Relaxed surfaces of Pd3RhSi2 (Pmc21)

Miller indices refer to the conventional cell with roughly a = 3.8 Å, b = 7.3 Å, c = 6.0 Å. A slab's termination, or an adsorbate's site, needn't be the most stable one. Unless it was free, the lattice is the bulk crystal's, which may come from another functional.

A (121) slab (30 Pd, 10 Rh and 20 Si atoms), relaxed in r2SCAN with the first 18 atoms held:
60
Lattice="7.1257 0 0 -3.0084 9.7349 0 0 0 25.2916" pbc="T T F"
Si 2.126 1.272 10.84
Pd 0.143 6.635 10.873
Si 1.651 8.607 10.87
Si 5.716 2.556 12.003
Rh 4.753 6.957 12.05
Si 3.182 5.157 12.15
Pd 0.737 4.397 12.428
Pd -0.463 9.091 12.534
Rh 5.228 0.298 12.62
Pd 0.618 1.505 12.798
Pd 3.27 2.371 12.79
Pd 2.071 7.154 12.975
Pd 5.21 4.492 13.289
Si -0.408 6.464 13.287
Si 4.184 8.864 13.256
Si 3.657 0.413 14.419
Rh 2.695 4.814 14.466
Si 1.124 3.014 14.566
Rh 4.658 1.495 7.248
Si 0.081 9.469 7.399
Si 2.636 6.733 7.482
Pd -2.244 8.725 7.701
Pd -0.562 3.562 7.79
Rh 2.098 4.544 7.791
Pd 4.724 5.771 7.938
Pd 0.194 6.767 8.032
Pd 1.939 1.683 8.204
Si 6.69 1.086 8.324
Si 4.093 3.426 8.335
Pd 2.184 8.802 8.427
Si 0.588 4.702 9.545
Si -1.893 7.284 9.704
Rh -0.313 9.089 9.681
Pd 2.798 6.57 10.034
Pd 4.597 1.489 10.109
Rh 0.138 2.425 10.214
Pd 2.657 3.652 10.364
Pd 5.302 4.506 10.395
Pd 4.115 9.297 10.562
Pd 5.83 2.264 14.846
Pd 4.664 6.954 14.94
Rh 0.22 7.878 15.052
Pd 1.241 0.22 15.19
Pd 2.709 9.126 15.164
Pd 0.004 4.989 15.365
Pd 3.142 2.353 15.635
Si 4.665 4.331 15.732
Si 2.21 6.713 15.748
Rh 0.644 2.64 16.919
Si -1.284 7.971 16.92
Si 6.24 0.78 17.108
Pd 3.902 0.136 17.162
Pd 2.641 4.664 17.379
Rh 5.177 5.766 17.456
Pd 3.346 7.945 17.501
Pd 0.736 6.851 17.623
Pd 5.025 2.823 17.707
Si -0.029 4.601 17.863
Si 2.701 2.137 17.987
Pd 1.217 0.204 18.086

A (102) slab (30 Pd, 10 Rh and 20 Si atoms), relaxed in r2SCAN with the first 20 atoms held:
60
Lattice="7.2831 0 0 0 9.7357 0 0 0 25.003" pbc="T T F"
Pd 4.279 1.721 10.602
Pd 3.004 6.589 10.602
Si 2.62 4.046 10.741
Si 4.663 8.913 10.741
Si 0.887 0.704 11.898
Si 6.396 5.572 11.898
Pd 6.705 3.005 12.068
Pd 0.578 7.872 12.068
Rh 5.943 0.288 12.429
Rh 1.34 5.156 12.429
Pd 2.361 2.561 12.634
Pd 4.922 7.429 12.634
Pd 4.279 4.734 12.966
Pd 3.004 9.602 12.966
Si 4.663 2.191 13.105
Si 2.62 7.059 13.105
Si 0.887 3.718 14.262
Si 6.396 8.586 14.262
Pd 0.578 1.15 14.432
Pd 6.705 6.018 14.432
Si 0.828 4.512 7.328
Si 6.455 9.38 7.328
Pd 0.511 1.968 7.476
Pd 6.772 6.836 7.476
Rh 5.897 4.092 7.727
Rh 1.387 8.96 7.727
Pd 4.966 1.494 7.784
Pd 2.318 6.362 7.784
Si 2.673 1.11 8.338
Pd 2.931 3.636 8.27
Si 4.61 5.977 8.338
Pd 4.352 8.504 8.27
Si 6.37 2.594 9.475
Si 0.913 7.462 9.475
Pd 6.745 0.004 9.765
Pd 0.538 4.872 9.765
Rh 1.327 2.154 10.087
Rh 5.956 7.022 10.087
Pd 4.899 4.441 10.265
Pd 2.384 9.309 10.265
Rh 5.949 3.284 14.815
Rh 1.334 8.152 14.815
Pd 4.92 0.686 14.954
Pd 2.363 5.554 14.954
Pd 3.006 2.824 15.292
Pd 4.277 7.692 15.292
Si 2.615 0.298 15.539
Si 4.668 5.166 15.539
Si 6.454 1.823 16.662
Si 0.829 6.691 16.662
Pd 0.612 4.157 16.761
Pd 6.671 9.024 16.761
Rh 1.404 1.411 17.212
Rh 5.879 6.279 17.212
Pd 4.989 3.636 17.395
Pd 2.294 8.504 17.395
Pd 4.255 0.849 17.538
Pd 3.028 5.717 17.538
Si 2.683 3.287 17.685
Si 4.6 8.155 17.685

A (010) slab (12 Pd, 4 Rh and 8 Si atoms), relaxed in r2SCAN:
24
Lattice="3.83 0 0 0 6.0089 0 0 0 27.6312" pbc="T T F"
Pd 1.915 5.77 7.326
Si 0 1.318 7.625
Pd 0 3.765 7.844
Rh 1.915 2.006 8.828
Si 1.915 4.304 9.242
Pd 0 0.041 9.663
Pd 0 2.978 10.769
Si 1.915 1.285 11.06
Rh 1.915 4.948 11.497
Pd 0 0.704 12.542
Si 0 4.308 12.788
Pd 1.915 2.627 13.186
Pd 1.915 5.631 14.445
Si 0 1.303 14.844
Pd 0 3.708 15.089
Rh 1.915 1.944 16.134
Si 1.915 4.29 16.571
Pd 0 5.982 16.862
Pd 0 3.045 17.968
Si 1.915 1.299 18.39
Rh 1.915 5.011 18.803
Pd 0 0.761 19.787
Si 0 4.322 20.006
Pd 1.915 2.765 20.305

A (011) slab (18 Pd, 6 Rh and 12 Si atoms), relaxed in r2SCAN with the first 12 atoms held:
36
Lattice="3.83 0 0 0 9.442 0 0 0 27.0387" pbc="T T F"
Si 0 2.869 11.839
Pd 1.915 4.992 11.805
Pd 0 0.455 12.121
Rh 1.915 7.753 12.537
Si 0 6.357 12.856
Rh 1.915 2.29 13.149
Pd 0 4.2 13.858
Si 1.915 0.143 14.046
Pd 0 8.087 14.547
Pd 1.915 5.921 14.934
Pd 0 1.475 15.175
Si 1.915 3.424 15.234
Pd 1.915 0.983 7.308
Si 0 8.486 7.354
Rh 1.915 3.812 7.797
Pd 0 6.048 7.777
Si 0 2.528 7.865
Rh 1.915 7.921 8.536
Pd 0 0.444 9.3
Si 1.915 5.662 9.306
Pd 0 4.145 9.844
Pd 1.915 2.138 10.33
Pd 0 7.033 10.554
Si 1.915 9.063 10.614
Si 0 6.669 16.428
Pd 1.915 8.886 16.414
Pd 0 4.267 16.724
Rh 1.915 2.222 17.218
Si 0 0.841 17.66
Rh 1.915 6.073 17.739
Pd 0 7.993 18.447
Si 1.915 3.997 18.837
Pd 1.915 0.307 19.263
Pd 0 2.656 19.275
Si 1.915 7.332 19.729
Pd 0 5.532 19.758

A (112) slab (30 Pd, 10 Rh and 20 Si atoms), relaxed in r2SCAN with the first 20 atoms held:
60
Lattice="8.2288 0 0 -3.5653 9.0593 0 0 0 25.0718" pbc="T T F"
Si -0.106 4.701 10.512
Pd 0.512 2.185 10.578
Si 4.127 4.726 10.577
Rh -1.488 8.94 11.156
Pd 0.307 6.859 11.667
Si 2.319 2.022 12.195
Si 6.552 2.09 12.212
Pd 1.767 4.538 12.181
Pd 4.356 3.221 12.457
Pd 4.152 8.848 12.47
Pd 4.679 0.452 12.575
Rh 4.369 6.014 12.578
Pd -1.271 4.722 12.827
Si -1.889 7.238 12.76
Si 2.345 7.263 12.826
Rh 0.294 2.418 13.405
Pd 2.09 0.336 13.915
Si 0.536 4.559 14.444
Pd -0.015 7.075 14.43
Si 4.769 4.627 14.461
Pd 3.776 1.753 7.293
Si -1.728 6.123 7.846
Pd 4.431 7.337 7.817
Si 2.412 6.195 7.918
Pd 1.812 8.61 7.881
Rh -0.352 0.993 8.081
Pd -0.559 3.861 8.108
Pd 4.702 4.513 8.133
Si 1.637 2.111 8.303
Si 5.863 2.228 8.281
Pd -1.361 8.66 8.341
Rh 0.3 6.435 8.889
Pd 2.076 4.296 9.297
Si 0.514 8.587 9.912
Si 4.8 8.647 9.881
Pd 3.528 2.018 9.993
Pd 6.159 0.708 10.252
Rh 6.137 3.478 10.345
Pd -2.275 6.321 10.287
Pd 2.963 6.983 10.318
Pd 5.889 2.311 14.687
Pd 2.592 5.749 14.655
Pd 2.899 2.951 14.786
Rh 2.579 8.527 14.817
Si -0.09 0.688 15.045
Pd 5.187 7.258 15.029
Si 4.102 0.679 15.141
Rh -1.469 4.997 15.71
Pd 0.25 2.849 16.218
Pd 1.857 0.61 16.637
Si -1.268 7.122 16.727
Si 3.016 7.101 16.719
Pd 4.131 4.825 16.9
Pd 1.228 5.383 16.927
Pd 0.822 8.219 16.991
Pd 6.913 0.746 17.147
Rh 4.321 1.93 17.123
Si 6.2 3.209 17.062
Si 2.375 3.185 17.189
Rh 4.963 7.664 17.743

A (122) slab (36 Pd, 12 Rh and 24 Si atoms), relaxed in r2SCAN with the first 28 atoms held:
72
Lattice="9.442 0 0 3.824 8.9532 0 0 0 26.2633" pbc="T T F"
Pd 2.349 4.28 11.137
Si 6.909 8.758 11.136
Pd 4.45 1.987 11.228
Si 3.681 6.503 11.162
Rh 1.689 1.608 11.854
Pd 7.345 6.043 11.922
Pd 9.066 8.239 11.993
Si 6.573 3.608 12.248
Si 9.842 5.888 12.179
Rh 7.152 1.291 12.378
Pd 8.987 3.462 12.49
Pd 5.179 7.882 12.582
Si 9.299 0.827 13.145
Si 3.085 3.081 13.118
Pd 11.791 7.557 13.119
Pd 4.45 5.264 13.211
Rh 11.131 4.885 13.837
Pd 3.521 0.367 13.905
Pd 5.242 2.562 13.976
Si 6.018 0.212 14.161
Si 6.573 6.885 14.231
Rh 7.152 4.568 14.36
Pd 8.987 6.738 14.473
Pd 1.355 2.206 14.565
Pd 7.967 1.881 15.102
Si 9.299 4.104 15.128
Si 3.085 6.358 15.101
Pd 4.45 8.541 15.193
Si 6.982 2.223 7.533
Pd 8.367 4.393 7.549
Rh 5.564 4.007 7.91
Pd 9.219 1.67 7.953
Pd 11.185 8.466 8.069
Si 10.373 6.045 8.3
Si 4.177 8.336 8.335
Rh 10.981 3.75 8.418
Pd 5.099 1.252 8.604
Pd 3.373 5.95 8.647
Si 6.898 5.578 9.013
Si 3.684 3.245 9.096
Pd 2.294 1.047 9.163
Pd 8.389 7.559 9.236
Rh 5.571 7.307 9.831
Pd 7.406 2.725 9.949
Si 9.91 2.6 10.126
Pd 9.075 4.945 10.09
Si 6.533 0.339 10.253
Rh 10.962 6.984 10.427
Pd 8.986 0.17 10.579
Pd 5.209 4.617 10.57
Pd 3.512 3.62 15.85
Rh 11.132 8.147 15.837
Pd 5.246 5.823 15.903
Si 6.05 3.479 16.152
Si 2.664 1.22 16.285
Rh 7.121 7.862 16.294
Pd 5.125 1.087 16.416
Pd 10.681 5.474 16.603
Si 9.267 7.344 17.103
Si 8.685 0.661 17.167
Pd 10.158 2.808 17.153
Pd 7.831 5.229 17.183
Rh 7.398 2.569 17.767
Pd 3.486 6.748 17.757
Pd 1.377 0.098 17.982
Si 2.741 4.376 18.062
Si 5.983 6.728 18.099
Pd 5.158 4.377 18.32
Rh 3.281 2.139 18.363
Pd 10.611 8.807 18.467
Si 5.494 1.856 18.812
Pd 7.837 8.32 18.837

A (103) slab (36 Pd, 12 Rh and 24 Si atoms), relaxed in r2SCAN with the first 28 atoms held:
72
Lattice="7.2831 0 0 0 12.9665 0 0 0 25.5568" pbc="T T F"
Pd 6.705 6.781 10.72
Si 0.887 4.488 10.972
Si 2.62 10.957 11
Pd 4.279 8.646 11.287
Pd 2.361 6.448 11.357
Pd 0.578 1.995 11.607
Rh 5.943 4.176 11.57
Si 4.663 6.17 11.888
Si 6.396 12.669 11.859
Pd 4.922 1.662 12.244
Pd 3.004 3.859 12.175
Pd 6.705 10.175 12.495
Rh 1.34 12.356 12.457
Si 0.887 7.882 12.747
Si 2.62 1.384 12.775
Pd 2.361 9.842 13.132
Pd 4.279 12.04 13.062
Rh 5.943 7.57 13.344
Pd 0.578 5.389 13.382
Si 6.396 3.096 13.634
Si 4.663 9.564 13.663
Pd 3.004 7.253 13.95
Pd 4.922 5.056 14.019
Rh 1.34 2.783 14.232
Pd 6.705 0.603 14.27
Si 0.887 11.276 14.521
Si 2.62 4.778 14.55
Pd 4.279 2.467 14.837
Pd 6.927 12.814 7.476
Si 0.828 10.652 7.639
Pd 2.36 12.623 7.858
Rh 5.86 10.312 8.064
Pd 0.512 8.227 8.192
Si 4.66 12.341 8.334
Si 6.437 5.918 8.432
Pd 4.953 7.818 8.561
Pd 2.945 10.014 8.668
Rh 1.361 5.589 8.943
Pd 6.768 3.439 9.04
Si 0.811 1.261 9.085
Si 2.668 7.552 9.18
Pd 2.327 3.099 9.46
Pd 4.32 5.272 9.537
Rh 5.848 0.841 9.778
Pd 0.537 11.609 9.905
Si 4.617 2.817 10.064
Si 6.364 9.251 10.06
Pd 2.96 0.525 10.412
Pd 4.913 11.248 10.487
Rh 1.326 8.965 10.705
Pd 2.387 0.245 14.859
Rh 5.936 10.98 15.116
Pd 0.623 8.752 15.188
Si 6.465 6.455 15.428
Si 4.684 0.03 15.497
Pd 3.006 10.518 15.669
Pd 5.069 8.382 15.813
Pd 6.691 4.02 16.005
Rh 1.41 6.156 16.041
Si 0.853 1.718 16.331
Pd 4.264 5.768 16.528
Si 2.73 8.027 16.507
Pd 2.312 3.649 16.696
Rh 5.902 1.458 16.939
Pd 0.641 12.206 16.866
Si 4.612 3.384 17.084
Si 6.456 9.954 17.172
Pd 3.025 0.931 17.363
Pd 5.077 11.952 17.606
Rh 1.383 9.586 17.758
Si 2.737 11.51 17.892
Pd 4.143 9.437 18.069

A (112) slab (30 Pd, 10 Rh and 20 Si atoms), relaxed in r2SCAN with the first 24 atoms held:
60
Lattice="8.2288 0 0 -3.5653 9.0593 0 0 0 25.0041" pbc="T T F"
Pd 1.767 4.538 10.443
Si 2.319 2.022 10.457
Si 6.552 2.09 10.474
Pd 4.356 3.221 10.719
Pd 4.152 8.848 10.732
Pd 4.679 0.452 10.837
Rh 4.369 6.014 10.84
Si -1.889 7.238 11.022
Pd -1.271 4.722 11.089
Si 2.345 7.263 11.088
Rh 0.294 2.418 11.667
Pd 2.09 0.336 12.177
Si 0.536 4.559 12.706
Si 4.769 4.627 12.723
Pd -0.015 7.075 12.692
Pd 5.935 2.326 12.98
Pd 2.573 5.758 12.968
Pd 2.896 2.989 13.085
Rh 2.586 8.551 13.088
Si -0.106 0.715 13.271
Si 4.127 0.741 13.336
Pd 5.175 7.258 13.337
Rh -1.488 4.955 13.915
Pd 0.307 2.873 14.426
Rh 0.349 6.475 7.307
Pd 2.07 4.261 7.745
Si 0.6 8.555 8.29
Si 4.712 8.636 8.345
Pd 6.18 0.754 8.383
Pd 3.609 2.02 8.384
Rh 6.134 3.494 8.622
Pd -2.287 6.366 8.579
Pd 2.916 6.995 8.615
Si -0.126 4.705 8.721
Si 4.12 4.745 8.78
Pd 0.421 2.137 8.874
Rh -1.479 8.946 9.372
Pd 0.297 6.846 9.977
Pd 1.757 0.52 14.906
Si -1.239 7.047 15.03
Si 3.045 7.194 14.986
Pd 0.805 8.273 15.148
Pd 4.103 4.855 15.2
Rh 4.355 2.004 15.302
Pd 1.13 5.488 15.292
Si 6.374 3.197 15.541
Si 2.318 3.209 15.667
Pd 6.9 0.714 15.885
Rh 4.999 7.492 16.287
Pd -1.503 5.306 16.753
Pd 0.12 2.982 17.136
Si 0.695 0.572 17.171
Si 4.779 0.563 17.21
Pd 2.326 7.362 17.377
Pd -0.545 7.891 17.44
Pd 2.686 1.702 17.535
Si 4.479 5.655 17.586
Pd 5.234 3.075 17.66
Rh 2.569 4.442 17.657
Si 0.617 5.679 17.699

A (100) slab (18 Pd, 6 Rh and 12 Si atoms), relaxed in r2SCAN with the first 12 atoms held:
36
Lattice="6.0089 0 0 0 7.2831 0 0 0 23.9151" pbc="T T F"
Si 1.3 0.887 11
Rh 4.979 1.34 11
Pd 2.658 3.004 11
Pd 5.662 4.279 11
Rh 1.975 5.943 11
Si 4.304 6.396 11
Pd 3.019 0.578 12.915
Pd 0.733 2.361 12.915
Si 4.337 2.62 12.915
Si 1.332 4.663 12.915
Pd 3.738 4.922 12.915
Pd 0.014 6.705 12.915
Si 1.343 0.953 7.232
Rh 5.057 1.235 7.154
Rh 2.052 6.048 7.154
Si 4.347 6.33 7.232
Pd 2.64 3.007 7.341
Pd 5.645 4.277 7.341
Si 4.355 2.599 9.006
Si 1.351 4.684 9.006
Pd 3.037 0.568 9.094
Pd 0.715 2.356 9.12
Pd 3.719 4.928 9.12
Pd 0.033 6.716 9.094
Rh 4.998 1.34 14.806
Pd 2.631 3.014 14.831
Pd 5.636 4.269 14.831
Rh 1.994 5.943 14.806
Si 1.3 0.903 14.905
Si 4.304 6.38 14.905
Pd 3.033 0.597 16.599
Pd 0.028 6.686 16.599
Si 4.302 2.596 16.653
Si 1.298 4.687 16.653
Pd 0.649 2.434 16.78
Pd 3.654 4.849 16.78

A (110) slab (24 Pd, 8 Rh and 16 Si atoms), relaxed in r2SCAN:
48
Lattice="6.0089 0 0 0 8.2288 0 0 0 27.3614" pbc="T T F"
Pd 3.132 2.333 7.394
Pd 5.539 6.437 7.438
Pd 0.848 3.934 8
Rh 1.898 7.998 7.979
Si 4.192 0.118 8.158
Si 4.502 4.144 8.171
Si 1.419 1.745 8.998
Si 1.221 5.983 9.067
Rh 5.131 2.03 9.161
Pd 3.567 6.092 9.171
Pd 2.786 3.521 10.047
Pd 5.895 7.703 10.063
Pd 3.081 0.514 10.532
Pd 5.593 4.686 10.58
Pd 0.784 2.08 11.373
Rh 1.916 6.157 11.36
Si 4.403 2.321 11.481
Si 4.25 6.55 11.565
Si 1.294 8.135 12.402
Si 1.316 4.131 12.461
Rh 4.97 0.295 12.612
Pd 3.72 4.353 12.592
Pd 2.663 1.776 13.414
Pd 6 5.939 13.435
Pd 5.668 2.888 13.947
Pd 2.995 6.953 13.926
Rh 1.966 4.368 14.749
Pd 0.716 0.311 14.769
Si 4.32 0.533 14.9
Si 4.299 4.758 14.959
Si 1.245 6.342 15.796
Si 1.398 2.342 15.881
Pd 3.788 2.584 15.989
Rh 4.921 6.735 16.001
Pd 0.076 4.15 16.83
Pd 2.589 8.207 16.781
Pd 5.79 1.142 17.314
Pd 2.891 5.189 17.299
Rh 2.126 2.634 18.201
Pd 0.562 6.8 18.19
Si 4.226 6.909 18.295
Si 4.423 2.919 18.364
Si 1.497 0.519 19.19
Si 1.188 4.545 19.204
Pd 3.852 0.729 19.361
Rh 4.902 4.894 19.382
Pd 2.535 6.455 19.923
Pd 0.128 2.331 19.968

A (103) slab (36 Pd, 12 Rh and 24 Si atoms), relaxed in r2SCAN with the first 28 atoms held:
72
Lattice="7.2831 0 0 0 12.9665 0 0 0 25.2699" pbc="T T F"
Pd 6.705 6.781 10.72
Rh 1.34 8.962 10.682
Si 0.887 4.488 10.972
Si 2.62 10.957 11
Pd 4.279 8.646 11.287
Pd 2.361 6.448 11.357
Pd 0.578 1.995 11.607
Rh 5.943 4.176 11.57
Si 4.663 6.17 11.888
Si 6.396 12.669 11.859
Pd 4.922 1.662 12.244
Pd 3.004 3.859 12.175
Pd 6.705 10.175 12.495
Rh 1.34 12.356 12.457
Si 0.887 7.882 12.747
Si 2.62 1.384 12.775
Pd 2.361 9.842 13.132
Pd 4.279 12.04 13.062
Rh 5.943 7.57 13.344
Pd 0.578 5.389 13.382
Si 6.396 3.096 13.634
Si 4.663 9.564 13.663
Pd 3.004 7.253 13.95
Pd 4.922 5.056 14.019
Rh 1.34 2.783 14.232
Pd 6.705 0.603 14.27
Si 0.887 11.276 14.521
Si 2.62 4.778 14.55
Pd 6.891 12.903 7.444
Si 0.828 10.681 7.62
Pd 4.229 1.728 7.941
Pd 2.317 12.618 7.866
Rh 5.874 10.355 8.045
Pd 0.504 8.246 8.174
Si 4.667 12.377 8.294
Si 6.425 5.933 8.426
Pd 4.958 7.847 8.557
Pd 2.951 10.009 8.651
Rh 1.346 5.606 8.943
Pd 6.72 3.444 8.965
Si 0.851 1.291 9.054
Si 2.671 7.55 9.171
Pd 2.306 3.126 9.47
Pd 4.319 5.289 9.529
Rh 5.952 0.827 9.83
Pd 0.524 11.568 9.904
Si 6.367 9.265 10.048
Si 4.633 2.821 10.053
Pd 2.941 0.528 10.433
Pd 4.891 11.267 10.458
Pd 4.277 2.409 14.803
Pd 2.349 0.251 14.865
Rh 5.964 10.979 15.076
Pd 0.631 8.705 15.198
Si 6.409 6.457 15.458
Si 4.66 12.941 15.516
Pd 3.1 10.596 15.619
Pd 5.065 8.469 15.948
Pd 6.636 3.963 16.016
Rh 1.364 6.108 16.028
Si 0.816 1.735 16.323
Si 2.741 7.959 16.356
Pd 4.244 5.751 16.511
Pd 2.3 3.638 16.688
Pd 0.622 12.22 16.9
Rh 5.887 1.356 16.965
Si 6.758 9.986 17.044
Si 4.582 3.286 17.081
Pd 3.059 0.972 17.341
Pd 5.036 11.692 17.57
Rh 1.639 9.579 17.69
Si 2.711 11.626 17.819

A (001) slab (12 Pd, 4 Rh and 8 Si atoms), relaxed in r2SCAN with the first 10 atoms held:
24
Lattice="3.83 0 0 0 7.2831 0 0 0 25.9965" pbc="T T F"
Pd 0 2.361 10.893
Si 1.915 0.887 11.46
Si 0 4.663 11.492
Rh 1.915 5.943 12.135
Pd 1.915 3.004 12.818
Pd 0 0.578 13.179
Pd 0 4.922 13.898
Si 0 2.62 14.497
Si 1.915 6.396 14.465
Rh 1.915 1.34 15.139
Pd 0 0.319 7.45
Pd 0 4.841 7.819
Si 1.915 6.388 8.337
Si 0 2.567 8.448
Rh 1.915 1.394 9.126
Pd 1.915 4.322 9.807
Pd 0 6.663 10.14
Pd 1.915 4.371 15.903
Pd 0 6.675 16.229
Pd 0 2.289 16.889
Si 1.915 0.904 17.47
Si 0 4.641 17.774
Rh 1.915 5.996 18.197
Pd 1.915 3.211 18.534
